Relaxed point defects in Li2Si2GaInTe2Se6 (P1)

Each is one defect in a periodic cell, named by the atoms that it adds and removes. Nearby atoms may have rearranged, and its site needn't be the most stable one. Unless it was free, the lattice is the bulk crystal's, which may come from another functional.

Te in place of one In atom (Ga4In3Li8Se24Si8Te9, charge +2, atomic moments summing to 0.6 μB), loosely relaxed in r2SCAN+rVV10:
56
Lattice="11.8831 0.0019 0.0007 5.6276 -0.0232 10.6562 5.9256 -11.5451 0.0006" pbc="T T T"
Si 9.089 -8.521 0.105
Si 14.932 -8.505 0.126
Li 11.983 -5.925 0.134
Si 3.062 -2.728 0.103
Li 11.907 -0.078 0.115
Si 9.41 -2.948 0.221
Te 7.359 -4.185 1.244
Se 16.173 -7.079 1.399
Se 4.306 -1.305 1.416
Te 13.602 -10.097 1.533
Se 10.259 -7.158 1.526
Te 7.667 -10.003 1.559
Te 13.653 -4.278 1.586
Se 10.293 -1.442 1.614
Ga 5.886 -8.434 2.64
Ga 11.816 -8.583 2.746
Ga 11.946 -2.776 2.844
Ga 5.74 -2.648 2.822
Se 7.237 -6.646 3.716
Se 16.392 -10.102 3.815
Se 10.465 -10.233 3.948
Se 4.419 -4.314 3.95
Se 13.169 -6.958 3.973
Se 10.488 -4.352 3.98
Se 7.281 -1.203 4.005
Se 13.266 -1.095 3.989
Li 8.805 -8.472 4.893
Si 17.758 -11.306 5.199
Li 14.706 -8.661 5.151
Si 5.884 -5.524 5.214
Si 11.878 -11.391 5.304
Si 11.827 -5.656 5.309
Li 8.889 -2.823 5.302
Li 14.645 -2.841 5.269
Se 18.909 -9.703 6.336
Se 13.031 -9.958 6.626
Se 7.047 -4.103 6.571
Te 16.58 -7.198 6.654
Se 13.024 -4.232 6.651
Te 10.491 -7.215 6.752
Te 4.65 -1.438 6.849
Te 10.727 -1.338 6.825
Te 20.594 -11.175 7.942
In 14.708 -5.681 8.014
In 8.564 -5.65 8.012
In 14.647 -11.398 8.084
Se 16.136 -9.741 9.437
Se 19.125 -7.452 9.384
Se 13.309 -7.399 9.381
Se 10.035 -3.969 9.367
Se 7.272 -1.563 9.431
Se 16.32 -4.146 9.475
Se 10.265 -9.708 9.567
Se 13.095 -2.349 9.927
Li 11.383 -5.998 10.294
Li 11.613 -0.085 10.577

Li in place of one Se atom (Ga4In4Li9Se23Si8Te8, charge +1), relaxed in r2SCAN+rVV10:
56
Lattice="11.8831 0.0019 0.0007 5.6276 -0.0232 10.6562 5.9256 -11.5451 0.0006" pbc="T T T"
Li 5.94 -11.457 0.022
Si 9.003 -8.454 0.136
Li 11.72 -5.466 0.056
Si 3.124 -2.766 0.149
Si 9.039 -2.669 0.13
Li 5.946 -0.067 0.17
Te 13.626 -9.624 1.116
Se 10.277 -7.052 1.411
Se 4.447 -6.965 1.391
Se 10.297 -1.309 1.464
Te 7.666 -9.976 1.606
Te 7.743 -4.264 1.567
Te 13.63 -4.293 1.61
Se 4.334 -1.437 1.58
Ga 5.871 -8.447 2.713
Ga 11.894 -8.395 2.657
Ga 11.797 -2.74 2.745
Ga 5.961 -2.797 2.795
Se 10.607 -10.15 3.777
Se 16.371 -10.089 3.899
Se 7.3 -6.944 4.017
Se 13.224 -6.863 3.98
Se 10.437 -4.348 3.986
Se 7.371 -1.188 3.974
Se 13.172 -1.118 3.963
Se 4.655 -4.414 4.094
Li 8.939 -8.645 5.061
Li 14.68 -8.64 5.147
Li 14.749 -2.85 5.138
Si 11.923 -11.372 5.208
Si 17.725 -11.345 5.25
Si 11.832 -5.579 5.306
Si 6.005 -5.693 5.423
Li 8.728 -2.978 5.411
Se 19.128 -9.971 6.51
Se 13.062 -9.952 6.582
Se 13.054 -4.137 6.586
Te 4.726 -1.427 6.685
Te 10.654 -7.234 6.768
Te 16.424 -7.237 6.789
Te 10.625 -1.386 6.8
Se 7.186 -4.492 6.947
In 14.529 -11.502 8.036
In 20.654 -11.464 8.06
In 14.591 -5.578 8.088
Li 17.95 -8.807 8.511
In 8.752 -6.06 8.479
Se 10.195 -9.657 9.31
Se 13.221 -7.369 9.396
Se 10.122 -3.983 9.42
Se 16.055 -3.84 9.366
Se 7.265 -1.619 9.52
Se 13.223 -1.525 9.465
Se 15.964 -9.931 9.601
Si 20.764 -8.106 10.424
Li 11.687 -5.662 10.611

Li in place of one Se atom (Ga4In4Li9Se23Si8Te8, charge +3), loosely relaxed in r2SCAN+rVV10:
56
Lattice="11.8831 0.0019 0.0007 5.6276 -0.0232 10.6562 5.9256 -11.5451 0.0006" pbc="T T T"
Si 8.988 -8.548 0.045
Si 14.903 -8.533 0.071
Si 9.026 -2.757 0.091
Si 3.076 -2.728 0.092
Se 10.342 -7.23 1.375
Te 7.47 -4.259 1.446
Se 4.274 -1.318 1.445
Te 13.587 -10.094 1.514
Se 16.177 -7.208 1.488
Se 10.228 -1.408 1.485
Te 7.725 -10.105 1.629
Te 13.652 -4.288 1.564
Ga 17.39 -9.082 2.306
Ga 11.877 -2.736 2.667
Ga 5.834 -2.646 2.723
Ga 11.863 -8.599 2.754
Li 9.009 -5.874 2.957
Se 10.475 -10.221 3.896
Se 13.172 -6.918 3.933
Se 4.524 -4.424 3.899
Se 7.255 -1.144 3.942
Se 13.198 -1.136 3.947
Se 16.261 -10.284 4.012
Se 10.52 -4.266 4.043
Li 8.86 -2.671 5.14
Li 14.694 -8.569 5.195
Li 14.677 -2.829 5.168
Si 17.752 -11.46 5.314
Si 11.842 -11.401 5.296
Si 11.859 -5.639 5.306
Li 8.969 -9.023 5.426
Si 17.452 -5.133 5.712
Se 18.884 -9.965 6.62
Se 13.014 -9.947 6.589
Se 13.056 -4.211 6.606
Se 7.246 -4.054 6.604
Te 10.505 -7.186 6.732
Te 16.612 -7.137 6.822
Te 10.608 -1.477 6.849
Te 4.618 -1.425 6.759
In 14.568 -11.45 8.029
In 20.508 -11.441 8.07
In 14.541 -5.663 8.142
In 8.67 -5.668 8.152
Se 10.099 -9.757 9.432
Se 16.036 -9.749 9.381
Se 13.139 -7.441 9.408
Se 19.093 -7.39 9.413
Se 10.132 -3.968 9.436
Se 7.24 -1.621 9.416
Se 13.2 -1.647 9.414
Se 16.067 -4.02 9.464
Li 11.453 -5.881 10.567
Li 17.47 -0.086 10.627
Li 11.531 -0.038 10.594
Li 17.544 -5.765 10.654

Li in place of one Se atom (Ga4In4Li9Se23Si8Te8, charge -1), relaxed in r2SCAN+rVV10:
56
Lattice="11.8831 0.0019 0.0007 5.6276 -0.0232 10.6562 5.9256 -11.5451 0.0006" pbc="T T T"
Li 17.854 -11.507 0.126
Si 9.125 -8.464 0.112
Si 3.147 -2.72 0.096
Si 9.029 -2.73 0.133
Li 6.034 -0.024 0.189
Se 16.131 -7.169 1.317
Se 10.493 -7.106 1.33
Te 7.652 -4.306 1.513
Te 13.633 -4.271 1.539
Se 4.329 -1.36 1.518
Se 10.284 -1.386 1.506
Te 7.745 -9.949 1.598
Te 13.706 -10.105 1.726
Ga 5.836 -8.437 2.626
Ga 11.893 -8.573 2.744
Ga 5.881 -2.79 2.725
Ga 11.84 -2.79 2.753
Se 16.467 -10.121 3.941
Se 7.252 -6.938 3.937
Se 4.505 -4.446 3.858
Se 10.464 -10.129 3.98
Se 13.142 -6.917 4.041
Se 10.474 -4.389 3.968
Se 7.251 -1.191 3.964
Se 13.217 -1.143 3.971
Li 14.705 -8.65 5.117
Li 14.758 -2.895 5.113
Li 8.858 -2.835 5.146
Li 8.893 -8.504 5.229
Si 5.976 -5.529 5.231
Si 11.852 -11.401 5.28
Si 17.823 -11.34 5.3
Si 11.772 -5.641 5.395
Se 7.176 -4.121 6.443
Se 13.05 -9.958 6.594
Se 19.152 -9.964 6.609
Se 13.073 -4.162 6.581
Te 16.528 -7.139 6.707
Te 4.692 -1.499 6.72
Te 10.653 -1.402 6.775
Te 10.441 -7.047 6.962
In 14.619 -11.439 8.038
In 20.701 -11.489 8.108
In 14.626 -5.613 8.052
In 8.096 -5.773 8.491
Li 18.322 -8.362 8.663
Se 10.044 -3.941 9.345
Se 13.291 -7.395 9.408
Se 16.073 -3.925 9.42
Se 10.168 -9.851 9.531
Se 16.141 -9.83 9.504
Se 13.233 -1.576 9.459
Se 7.29 -1.526 9.499
Li 11.45 -5.776 10.519
Li 17.64 -5.658 10.472
Si 20.375 -8.555 10.596

Li in place of one Se atom (Ga4In4Li9Se23Si8Te8, charge -3), loosely relaxed in r2SCAN+rVV10:
56
Lattice="11.8831 0.0019 0.0007 5.6276 -0.0232 10.6562 5.9256 -11.5451 0.0006" pbc="T T T"
Li 11.704 -11.144 0.061
Si 15.058 -8.628 0.092
Si 9.058 -2.78 0.064
Si 8.857 -7.745 0.496
Se 4.271 -1.437 1.308
Te 7.721 -9.954 1.408
Se 16.305 -7.206 1.396
Te 7.567 -4.291 1.426
Se 10.313 -1.429 1.419
Te 13.641 -4.41 1.475
Te 13.654 -9.952 1.646
Ga 11.436 -8.216 2.456
Li 9.275 -6.235 2.601
Ga 11.912 -2.82 2.615
Ga 5.868 -8.708 2.65
Ga 5.832 -2.75 2.657
Se 10.464 -10.473 3.751
Se 4.552 -4.461 3.875
Se 10.564 -4.396 3.935
Se 7.28 -1.298 3.91
Se 13.234 -1.208 3.87
Se 16.418 -10.236 3.958
Se 7.221 -7.095 3.983
Se 13.468 -6.804 4.021
Li 8.888 -8.933 4.943
Li 14.697 -2.941 5.142
Si 11.819 -11.495 5.2
Li 14.61 -8.764 5.157
Si 12.043 -5.654 5.24
Li 8.861 -2.826 5.222
Si 17.798 -11.506 5.281
Si 5.918 -5.677 5.253
Se 12.989 -10.133 6.527
Se 19.079 -10.05 6.519
Te 10.633 -7.309 6.505
Se 7.176 -4.268 6.527
Se 12.977 -4.118 6.658
Te 4.646 -1.584 6.721
Te 16.536 -7.22 6.771
Te 10.502 -1.298 6.802
In 8.859 -5.741 7.893
In 20.632 -11.514 8.013
In 14.542 -5.698 8.003
In 14.736 -10.93 8.644
Se 13.107 -7.433 9.226
Se 7.278 -1.794 9.24
Se 19.389 -7.42 9.315
Se 10.223 -9.877 9.407
Se 10.189 -4.056 9.353
Se 16.055 -4.154 9.502
Se 13.238 -1.574 9.472
Se 16.443 -8.582 10.287
Li 11.551 -5.909 10.473
Li 17.483 -6.204 10.583
Si 8.661 -2.87 10.602
Li 5.768 -0.175 10.57

Li in place of one Se atom (Ga4In4Li9Se23Si8Te8, charge +2, atomic moments summing to 0.5 μB), loosely relaxed in r2SCAN+rVV10:
56
Lattice="11.8831 0.0019 0.0007 5.6276 -0.0232 10.6562 5.9256 -11.5451 0.0006" pbc="T T T"
Li 11.894 -5.751 0.021
Si 8.97 -8.5 0.066
Si 14.882 -8.508 0.053
Si 9.054 -2.784 0.074
Si 3.087 -2.716 0.11
Te 13.566 -10.065 1.511
Se 10.268 -7.173 1.455
Se 16.162 -7.197 1.483
Te 7.506 -4.247 1.458
Se 10.229 -1.403 1.465
Se 4.297 -1.312 1.45
Te 13.637 -4.27 1.574
Te 7.707 -10.065 1.652
Ga 17.362 -9.062 2.333
Ga 5.833 -2.672 2.743
Ga 11.854 -2.731 2.674
Ga 11.832 -8.572 2.754
Li 8.839 -5.916 3.162
Se 10.486 -10.224 3.91
Se 13.154 -6.913 3.944
Se 4.557 -4.394 3.888
Se 16.248 -10.326 4.005
Se 7.285 -1.154 3.952
Se 13.2 -1.164 3.971
Se 10.491 -4.254 4.051
Li 14.708 -8.581 5.185
Li 14.713 -2.909 5.172
Si 17.757 -11.472 5.322
Si 11.865 -11.415 5.297
Li 8.88 -8.983 5.323
Si 11.843 -5.622 5.308
Si 5.974 -5.451 5.331
Li 8.773 -2.758 5.282
Se 18.887 -9.974 6.626
Se 13.012 -9.94 6.596
Se 13.042 -4.225 6.635
Te 10.428 -7.164 6.678
Te 16.626 -7.194 6.685
Se 7.079 -4.015 6.711
Te 4.622 -1.431 6.751
Te 10.594 -1.457 6.869
In 14.678 -5.698 8.021
In 14.589 -11.4 8.059
In 20.528 -11.446 8.057
In 8.63 -5.576 8.09
Se 10.092 -9.745 9.438
Se 16.042 -9.717 9.443
Se 13.178 -7.378 9.388
Se 19.096 -7.351 9.389
Se 16.102 -4.021 9.439
Se 13.225 -1.651 9.414
Se 7.262 -1.589 9.434
Se 10.137 -3.977 9.471
Li 11.479 -5.864 10.597
Li 17.473 -0.069 10.641
Li 11.542 -0.05 10.593

Li in place of one Te atom (Ga4In4Li9Se24Si8Te7, charge +1), relaxed in r2SCAN+rVV10:
56
Lattice="11.8831 0.0019 0.0007 5.6276 -0.0232 10.6562 5.9256 -11.5451 0.0006" pbc="T T T"
Li 5.926 -5.612 0.004
Li 11.823 -11.462 0.121
Si 9.022 -8.457 0.064
Si 3.068 -2.842 0.058
Si 9.002 -2.706 0.12
Li 11.936 -0.117 0.137
Se 10.295 -6.999 1.283
Se 4.39 -7.052 1.407
Se 4.238 -1.417 1.434
Te 7.684 -9.974 1.543
Te 13.575 -9.769 1.507
Te 13.559 -4.381 1.526
Se 10.239 -1.382 1.515
Te 7.653 -4.248 1.573
Ga 5.872 -8.474 2.7
Ga 11.715 -8.356 2.729
Ga 5.827 -2.755 2.694
Ga 11.792 -2.822 2.718
Se 7.192 -1.074 3.833
Se 10.415 -10.098 3.891
Se 16.389 -10.112 3.886
Se 7.277 -6.903 3.948
Se 13.158 -1.167 3.916
Se 4.529 -4.389 3.965
Se 10.327 -4.328 3.978
Se 12.805 -6.914 4.36
Li 8.47 -8.904 4.917
Li 14.739 -8.521 5.085
Li 8.668 -2.736 5.076
Si 11.776 -11.382 5.2
Si 17.728 -11.396 5.233
Li 14.623 -2.909 5.153
Si 5.958 -5.581 5.289
Si 11.442 -5.499 5.594
Se 13.139 -10.025 6.476
Se 18.896 -9.981 6.612
Se 7.239 -4.228 6.592
Se 12.908 -4.115 6.707
Te 4.629 -1.429 6.707
Te 10.537 -1.432 6.702
Te 16.535 -7.165 6.757
In 9.32 -5.619 7.493
In 20.495 -11.48 8.023
Li 11.709 -8.676 8.013
In 14.651 -5.538 7.966
In 14.608 -11.502 8.106
Se 19.624 -7.235 9.027
Se 16.027 -9.724 9.398
Se 13.214 -7.197 9.433
Se 10.221 -3.905 9.355
Se 16.052 -3.883 9.4
Se 7.234 -1.66 9.427
Se 10.138 -9.937 9.546
Se 13.165 -1.527 9.508
Li 17.678 -5.829 10.283
Si 20.687 -8.401 10.651

Li in place of one Te atom (Ga4In4Li9Se24Si8Te7, charge +3), loosely relaxed in r2SCAN+rVV10:
56
Lattice="11.8831 0.0019 0.0007 5.6276 -0.0232 10.6562 5.9256 -11.5451 0.0006" pbc="T T T"
Si 8.965 -8.516 0.025
Si 9.011 -2.688 0.045
Si 14.877 -8.417 0.134
Li 11.709 -5.794 0.085
Li 5.962 -5.798 0.223
Si 3.284 -2.795 0.267
Se 10.184 -1.175 1.304
Te 7.555 -10.046 1.41
Te 13.522 -10.018 1.51
Se 10.143 -7.179 1.477
Se 16.094 -7.096 1.528
Te 7.752 -4.208 1.602
Se 4.379 -1.315 1.553
Te 13.512 -4.238 1.711
Ga 11.72 -2.48 2.575
Ga 11.683 -8.608 2.678
Ga 17.685 -8.553 2.69
Ga 5.989 -2.691 2.756
Se 10.591 -4.372 3.633
Se 16.329 -10.182 3.894
Se 7.227 -6.942 3.866
Se 4.565 -4.317 3.882
Se 13.173 -1.05 3.886
Se 10.392 -10.222 3.999
Se 7.312 -1.082 3.978
Si 12.603 -5.078 4.377
Se 12.722 -7.296 4.506
Li 8.526 -8.821 4.987
Li 8.933 -2.861 4.971
Li 14.843 -8.597 5.141
Li 14.911 -2.615 5.081
Si 5.903 -5.623 5.193
Si 11.835 -11.405 5.309
Si 17.709 -11.385 5.253
Se 13.161 -4.041 6.306
Se 7.192 -4.119 6.363
Se 13.182 -10.051 6.594
Se 18.863 -9.957 6.607
Te 16.58 -7.167 6.739
Te 10.611 -1.537 6.7
Te 4.724 -1.405 6.893
In 14.691 -5.51 7.876
In 20.431 -11.483 7.981
Li 11.719 -8.596 8.028
In 8.737 -0.075 8.106
In 8.166 -5.161 8.455
Se 13.128 -1.686 9.341
Se 16.005 -9.753 9.364
Se 21.83 -9.735 9.419
Se 19.043 -7.314 9.405
Se 13.243 -7.123 9.419
Se 16.095 -3.942 9.429
Se 10.238 -4.081 9.535
Se 7.358 -1.861 9.533
Li 5.596 -0.057 10.433
Li 17.469 -11.561 10.584

Li in place of one Te atom (Ga4In4Li9Se24Si8Te7, charge -1), relaxed in r2SCAN+rVV10:
56
Lattice="11.8831 0.0019 0.0007 5.6276 -0.0232 10.6562 5.9256 -11.5451 0.0006" pbc="T T T"
Li 11.884 -5.738 0.039
Si 3.103 -2.735 0.03
Si 8.974 -8.478 0.056
Si 14.889 -8.471 0.069
Si 9.041 -2.7 0.127
Se 10.214 -7.134 1.433
Se 16.214 -7.138 1.406
Se 4.32 -1.32 1.414
Te 13.611 -10.084 1.522
Te 7.63 -10.025 1.496
Te 13.625 -4.219 1.54
Se 10.27 -1.357 1.506
Te 7.661 -4.218 1.58
Ga 5.868 -8.503 2.694
Ga 11.881 -8.482 2.662
Ga 5.841 -2.707 2.705
Ga 11.797 -2.821 2.795
Se 13.295 -6.883 3.738
Se 16.403 -10.138 3.911
Se 7.24 -6.917 3.944
Se 4.532 -4.366 3.925
Se 10.438 -9.963 4.03
Se 10.513 -4.474 4.007
Se 7.206 -1.113 3.966
Se 13.188 -1.14 3.956
Li 14.722 -8.539 5.019
Li 8.744 -2.978 5.145
Li 14.672 -2.906 5.159
Si 17.765 -11.376 5.264
Si 11.786 -11.332 5.259
Li 8.7 -8.5 5.292
Si 5.93 -5.567 5.295
Si 11.806 -5.949 5.358
Se 13.078 -9.901 6.515
Se 13.003 -4.252 6.53
Se 18.942 -9.951 6.616
Te 16.475 -7.166 6.709
Se 7.199 -4.322 6.656
Te 4.644 -1.4 6.739
Te 10.555 -1.422 6.723
Li 11.41 -7.931 7.437
In 9.039 -6.141 7.736
In 14.6 -11.416 8.045
In 20.531 -11.433 8.043
In 14.664 -5.512 7.997
Se 10.045 -3.991 9.331
Se 10.103 -9.71 9.38
Se 16.024 -9.685 9.378
Se 13.192 -7.191 9.424
Se 13.214 -1.607 9.418
Se 7.249 -1.538 9.42
Se 19.088 -7.328 9.484
Se 16.109 -3.92 9.469
Li 17.476 -11.538 10.604
Li 23.379 -11.547 10.653
Li 11.475 -5.624 10.653

Li in place of one Te atom (Ga4In4Li9Se24Si8Te7, charge -3), loosely relaxed in r2SCAN+rVV10:
56
Lattice="11.8831 0.0019 0.0007 5.6276 -0.0232 10.6562 5.9256 -11.5451 0.0006" pbc="T T T"
Si 9.021 -9.006 0.017
Li 11.904 -5.77 0.031
Si 14.953 -8.436 0.11
Si 9.101 -2.772 0.161
Si 2.959 -2.656 0.229
Li 17.652 -11.195 0.537
Se 10.248 -7.247 1.217
Te 13.517 -10.024 1.436
Se 4.471 -1.381 1.402
Se 16.194 -7.198 1.511
Te 7.681 -4.32 1.545
Se 10.214 -1.421 1.63
Te 13.636 -4.318 1.671
Li 8.547 -10.934 1.863
Ga 6.104 -8.954 2.425
Ga 11.761 -8.445 2.575
Ga 5.98 -2.743 2.762
Ga 11.892 -2.735 2.789
Se 10.287 -10.042 3.741
Se 13.332 -0.972 3.731
Se 7.197 -6.952 3.869
Se 13.146 -6.963 3.944
Se 4.555 -4.319 3.931
Se 7.212 -1.035 3.951
Se 16.363 -10.218 4.09
Se 10.506 -4.286 4.079
Li 8.834 -8.417 5.083
Li 14.661 -2.784 5.134
Si 11.668 -11.25 5.177
Li 14.664 -8.718 5.247
Si 5.955 -5.611 5.222
Si 17.914 -11.33 5.283
Si 11.874 -5.638 5.322
Li 8.957 -2.447 5.478
Se 12.711 -9.772 6.461
Se 19.19 -9.829 6.487
Se 7.131 -4.1 6.521
Se 13.225 -4.35 6.624
Te 16.596 -7.231 6.711
Te 4.61 -1.39 6.693
Te 10.547 -7.149 6.83
Te 11.289 -1.492 6.835
In 8.351 -0.412 7.561
In 20.542 -11.405 8.037
In 8.622 -5.559 8.037
In 14.684 -5.871 8.201
Se 15.898 -9.927 8.929
Se 19.139 -7.331 9.389
Se 16.118 -3.991 9.447
Se 10.116 -9.749 9.497
Se 9.98 -3.845 9.466
Se 13.315 -1.599 9.515
Se 13.205 -7.483 9.559
Se 7.13 -1.213 10.078
Li 17.355 -11.473 10.307
Li 11.487 -5.843 10.651

Li in place of one Te atom (Ga4In4Li9Se24Si8Te7, charge +2, atomic moments summing to 0.5 μB), loosely relaxed in r2SCAN+rVV10:
56
Lattice="11.8831 0.0019 0.0007 5.6276 -0.0232 10.6562 5.9256 -11.5451 0.0006" pbc="T T T"
Si 8.973 -8.541 0.055
Si 14.895 -8.417 0.125
Li 11.719 -5.813 0.094
Si 3.246 -2.726 0.121
Si 9.031 -2.682 0.066
Li 5.94 -5.739 0.154
Se 10.258 -1.208 1.306
Te 7.576 -10.072 1.451
Se 10.128 -7.166 1.492
Se 16.117 -7.08 1.506
Te 13.617 -4.215 1.451
Se 4.384 -1.315 1.472
Te 13.554 -9.982 1.571
Te 7.728 -4.207 1.585
Ga 11.833 -2.571 2.518
Ga 5.825 -8.546 2.67
Ga 5.927 -2.714 2.742
Ga 11.682 -8.558 2.751
Se 10.66 -4.323 3.684
Se 16.369 -10.179 3.875
Se 7.217 -6.929 3.88
Se 4.516 -4.318 3.929
Se 13.247 -1.113 3.878
Se 10.395 -10.26 3.971
Se 7.291 -1.133 3.976
Si 12.657 -5.069 4.529
Se 12.491 -7.328 4.722
Li 8.573 -8.803 4.962
Li 14.729 -8.581 5.041
Li 8.946 -2.907 4.978
Si 17.77 -11.408 5.193
Si 5.876 -5.623 5.212
Si 11.82 -11.45 5.301
Li 14.729 -2.79 5.259
Se 7.198 -4.159 6.4
Se 13.163 -10.077 6.567
Se 18.908 -9.972 6.562
Se 12.965 -4.151 6.617
Te 16.512 -7.185 6.708
Te 10.628 -1.489 6.661
Te 4.695 -1.444 6.879
Li 11.737 -8.504 7.892
In 20.475 -11.464 7.979
In 14.675 -5.535 7.953
In 14.733 -11.527 8.063
In 8.125 -5.201 8.543
Se 9.992 -9.669 9.361
Se 16.061 -9.705 9.381
Se 19.005 -7.383 9.401
Se 13.229 -7.19 9.44
Se 10.238 -4.021 9.409
Se 7.387 -1.697 9.403
Se 13.166 -1.604 9.398
Se 16.098 -3.967 9.462
Li 11.535 -11.559 10.412
Li 17.504 -11.508 10.632

Li in place of one Ga atom (Ga3In4Li9Se24Si8Te8, charge -1, atomic moments summing to 0.6 μB), relaxed in r2SCAN+rVV10:
56
Lattice="11.8831 0.0019 0.0007 5.6276 -0.0232 10.6562 5.9256 -11.5451 0.0006" pbc="T T T"
Li 17.781 -11.452 0.057
Si 9.067 -8.563 0.114
Si 14.934 -8.417 0.094
Si 9.047 -2.764 0.073
Si 3.096 -2.734 0.122
Se 10.276 -7.142 1.45
Se 16.134 -7.08 1.383
Se 10.267 -1.391 1.433
Te 13.591 -10.023 1.52
Te 7.671 -4.281 1.526
Se 4.339 -1.353 1.47
Te 7.665 -10.015 1.61
Te 13.623 -4.287 1.557
Ga 11.819 -8.531 2.712
Ga 5.896 -2.766 2.726
Ga 11.835 -2.768 2.704
Li 17.568 -8.329 2.978
Se 16.402 -10.352 3.849
Se 10.473 -4.391 3.93
Se 7.277 -1.169 3.949
Se 10.475 -10.146 3.964
Se 13.183 -6.95 3.972
Se 7.379 -6.786 3.979
Se 4.567 -4.368 3.969
Se 13.216 -1.208 3.963
Li 14.806 -8.75 5.024
Si 17.729 -11.443 5.247
Li 8.733 -8.585 5.15
Li 8.784 -2.894 5.209
Li 14.748 -2.886 5.188
Si 11.866 -11.398 5.276
Si 6.02 -5.592 5.269
Si 11.84 -5.629 5.286
Se 18.94 -9.983 6.542
Se 13.094 -9.963 6.558
Te 16.523 -7.209 6.645
Se 13.069 -4.226 6.604
Se 7.074 -4.122 6.685
Te 10.589 -7.201 6.794
Te 10.625 -1.505 6.8
Te 4.644 -1.405 6.766
In 14.645 -11.46 8.032
In 20.536 -11.38 8.035
In 14.642 -5.739 8.041
In 8.66 -5.64 8.068
Se 19.089 -7.398 9.33
Se 16.103 -9.784 9.418
Se 10.083 -9.727 9.441
Se 13.222 -7.442 9.44
Se 10.131 -3.964 9.447
Se 16.078 -4.024 9.411
Se 13.246 -1.611 9.396
Se 7.28 -1.558 9.476
Li 11.524 -5.854 10.648
Li 17.527 -5.817 10.633
Li 11.591 -0.046 10.642

Li in place of one In atom (Ga4In3Li9Se24Si8Te8, charge -1, atomic moments summing to 0.6 μB), relaxed in r2SCAN+rVV10:
56
Lattice="11.8831 0.0019 0.0007 5.6276 -0.0232 10.6562 5.9256 -11.5451 0.0006" pbc="T T T"
Li 5.938 -5.78 0.03
Li 11.891 -5.782 0.048
Si 9.012 -2.74 0.047
Si 9.034 -8.521 0.105
Si 15.052 -8.519 0.072
Si 3.118 -2.728 0.091
Se 10.263 -1.375 1.42
Se 4.378 -1.343 1.415
Te 13.609 -10.05 1.493
Se 10.271 -7.161 1.472
Se 16.191 -7.109 1.502
Te 7.658 -10.037 1.562
Te 7.701 -4.282 1.571
Te 13.629 -4.243 1.554
Ga 11.84 -8.568 2.704
Ga 5.867 -8.511 2.726
Ga 5.895 -2.766 2.697
Ga 11.804 -2.743 2.695
Se 10.464 -10.171 3.915
Se 16.411 -10.171 3.909
Se 13.195 -6.955 3.944
Se 10.479 -4.408 3.918
Se 13.18 -1.182 3.934
Se 7.249 -6.918 3.969
Se 4.525 -4.35 3.97
Se 7.244 -1.182 3.98
Li 14.742 -8.659 5.141
Li 8.761 -8.674 5.16
Li 8.797 -2.887 5.157
Li 14.699 -2.809 5.215
Si 11.827 -11.393 5.285
Si 17.82 -11.361 5.282
Si 5.902 -5.614 5.291
Si 11.851 -5.641 5.269
Se 19.153 -10.112 6.546
Se 13.05 -9.955 6.575
Se 7.087 -4.164 6.605
Se 13.051 -4.222 6.589
Te 10.577 -1.42 6.724
Te 10.562 -7.206 6.752
Te 16.544 -7.234 6.753
Te 4.483 -1.261 6.798
In 14.622 -11.424 8.038
In 8.666 -5.658 8.067
In 14.652 -5.67 8.056
Li 20.381 -11.245 8.377
Se 13.315 -1.688 9.29
Se 16.076 -9.769 9.443
Se 10.138 -9.705 9.394
Se 13.224 -7.373 9.431
Se 10.146 -3.984 9.425
Se 7.287 -1.581 9.438
Se 19.167 -7.348 9.474
Se 16.11 -4.036 9.465
Li 11.69 -0.132 10.517
Li 11.489 -11.494 10.603

Ga in place of one Se atom (Ga5In4Li8Se23Si8Te8, charge +1), relaxed in r2SCAN+rVV10:
56
Lattice="11.8831 0.0019 0.0007 5.6276 -0.0232 10.6562 5.9256 -11.5451 0.0006" pbc="T T T"
Si 8.966 -2.666 0.013
Li 5.926 -0.032 0.066
Si 14.861 -8.518 0.394
Se 11.01 -7.346 0.894
Li 10.321 -5.026 1.342
Te 13.668 -4.442 1.427
Te 7.559 -4.236 1.397
Se 4.266 -1.449 1.448
Se 10.293 -1.383 1.412
Te 7.916 -9.958 1.471
Se 16.307 -7.181 1.574
Te 13.719 -10.284 1.737
Ga 11.872 -2.789 2.648
Ga 6.095 -8.504 2.7
Ga 5.798 -2.808 2.739
Ga 11.967 -8.707 2.802
Se 16.579 -10.16 3.829
Se 13.297 -1.22 3.829
Se 10.422 -10.176 3.945
Se 7.394 -6.868 3.928
Se 4.472 -4.463 3.888
Se 10.51 -4.43 3.87
Se 13.194 -7 4.017
Se 7.178 -1.227 3.958
Li 8.815 -2.888 5.022
Li 14.862 -8.7 5.148
Si 17.86 -11.454 5.183
Li 8.834 -8.592 5.205
Si 5.959 -5.59 5.209
Li 14.767 -2.887 5.175
Si 11.81 -11.413 5.295
Si 11.82 -5.693 5.32
Se 7.098 -4.072 6.433
Se 13.083 -9.999 6.544
Se 19.026 -9.995 6.488
Se 13.074 -4.23 6.553
Te 10.637 -1.524 6.599
Te 16.679 -7.207 6.744
Te 4.624 -1.409 6.818
Te 10.454 -7.127 6.88
In 8.7 -0.035 7.923
In 14.746 -5.637 7.97
In 20.554 -11.348 8.077
In 8.293 -5.631 8.134
Se 16.185 -9.929 9.22
Se 13.377 -7.385 9.343
Se 10.099 -4.009 9.284
Se 7.259 -1.627 9.41
Se 13.163 -1.538 9.353
Se 9.954 -9.561 9.476
Se 16.07 -4.001 9.537
Ga 18.996 -6.733 10.29
Si 14.882 -8.595 10.512
Li 11.478 -5.894 10.485
Li 11.574 -11.439 10.61
Si 8.756 -2.822 10.647
